Relaxed structures: RbKBrI

Films of RbKBrI with (110) faces were cut to different thicknesses. Each has the bulk's composition, and bare surfaces. Indices refer to the conventional cell of the ordered crystal (P4/mmm). The in-plane lattice was held at the bulk's, and all atoms relaxed.

RbKBrI (P4/mmm), relaxed in PBE+D3(BJ) (CP2K):
{"group": "P4/mmm", "cell": {"a": 4.909, "c": 7.055}, "sites": [["Br", "1b", 0, 0, 0.5], ["I", "1c", 0.5, 0.5, 0], ["K", "1a", 0, 0, 0], ["Rb", "1d", 0.5, 0.5, 0.5]]}

The (110) surface of RbKBrI (P4/mmm), 3.5 Å film, relaxed in PBE (GPAW):
4
Lattice="7.0759 0 0 0 7.2003 0 0 0 13" pbc="T T F"
I 0 0 6.5
K 3.538 0 6.5
Rb 0 3.6 6.5
Br 3.538 3.6 6.5

The (110) surface of RbKBrI (P4/mmm), 3.5 Å film, relaxed in PBE+D3(BJ) (CP2K):
4
Lattice="6.9425 0 0 0 7.0545 0 0 0 13" pbc="T T F"
I 0 0 6.5
K 3.471 0 6.5
Rb 0 3.527 6.5
Br 3.471 3.527 6.5

The (110) surface of RbKBrI (P4/mmm), 7.1 Å film, relaxed in PBE (GPAW):
8
Lattice="7.0759 0 0 0 7.2003 0 0 0 16.5318" pbc="T T F"
I 0 0 6.371
Br 3.538 3.6 6.542
K 3.538 0 6.608
Rb 0 3.6 6.571
K 0 0 9.924
Br 0 3.6 9.989
Rb 3.538 3.6 9.961
I 3.538 0 10.161

The (110) surface of RbKBrI (P4/mmm), 7.1 Å film, relaxed in PBE+D3(BJ) (CP2K):
8
Lattice="6.9425 0 0 0 7.0545 0 0 0 16.5318" pbc="T T F"
I 0 0 6.371
K 3.471 0 6.63
Rb 0 3.527 6.57
Br 3.471 3.527 6.566
K 0 0 9.902
Br 0 3.527 9.966
Rb 3.471 3.527 9.962
I 3.471 0 10.161

The (110) surface of RbKBrI (P4/mmm), 10.6 Å film, relaxed in PBE (GPAW):
12
Lattice="7.0759 0 0 0 7.2003 0 0 0 20.0636" pbc="T T F"
I 0 0 6.408
K 3.538 0 6.512
Br 3.538 3.6 6.535
Rb 0 3.6 6.593
K 0 0 10.032
I 3.538 0 10.032
Br 0 3.6 10.032
Rb 3.538 3.6 10.032
Rb 0 3.6 13.471
Br 3.538 3.6 13.529
K 3.538 0 13.551
I 0 0 13.655

The (110) surface of RbKBrI (P4/mmm), 10.6 Å film, relaxed in PBE+D3(BJ) (CP2K):
12
Lattice="6.9425 0 0 0 7.0545 0 0 0 20.0636" pbc="T T F"
I 0 0 6.474
K 3.471 0 6.556
Rb 0 3.527 6.632
Br 3.471 3.527 6.573
K 0 0 10.032
I 3.471 0 10.032
Br 0 3.527 10.032
Rb 3.471 3.527 10.032
Rb 0 3.527 13.431
K 3.471 0 13.507
Br 3.471 3.527 13.49
I 0 0 13.589

The (110) surface of RbKBrI (P4/mmm), 14.1 Å film, relaxed in PBE (GPAW):
16
Lattice="7.0759 0 0 0 7.2003 0 0 0 23.5954" pbc="T T F"
I 0 0 6.367
K 3.538 0 6.522
Br 3.538 3.6 6.549
Rb 0 3.6 6.596
K 0 0 9.967
I 3.538 0 10.049
Br 0 3.6 10.035
Rb 3.538 3.6 10.037
I 0 0 13.546
K 3.538 0 13.628
Rb 0 3.6 13.559
Br 3.538 3.6 13.56
Br 0 3.6 17.046
Rb 3.538 3.6 16.999
K 0 0 17.074
I 3.538 0 17.228

The (110) surface of RbKBrI (P4/mmm), 14.1 Å film, relaxed in PBE+D3(BJ) (CP2K):
16
Lattice="6.9425 0 0 0 7.0545 0 0 0 23.5954" pbc="T T F"
I 0 0 6.475
K 3.471 0 6.598
Br 3.471 3.527 6.619
Rb 0 3.527 6.674
K 0 0 10.01
I 3.471 0 10.079
Br 0 3.527 10.072
Rb 3.471 3.527 10.067
I 0 0 13.517
Rb 0 3.527 13.528
Br 3.471 3.527 13.523
K 3.471 0 13.585
Rb 3.471 3.527 16.922
K 0 0 16.997
Br 0 3.527 16.977
I 3.471 0 17.12
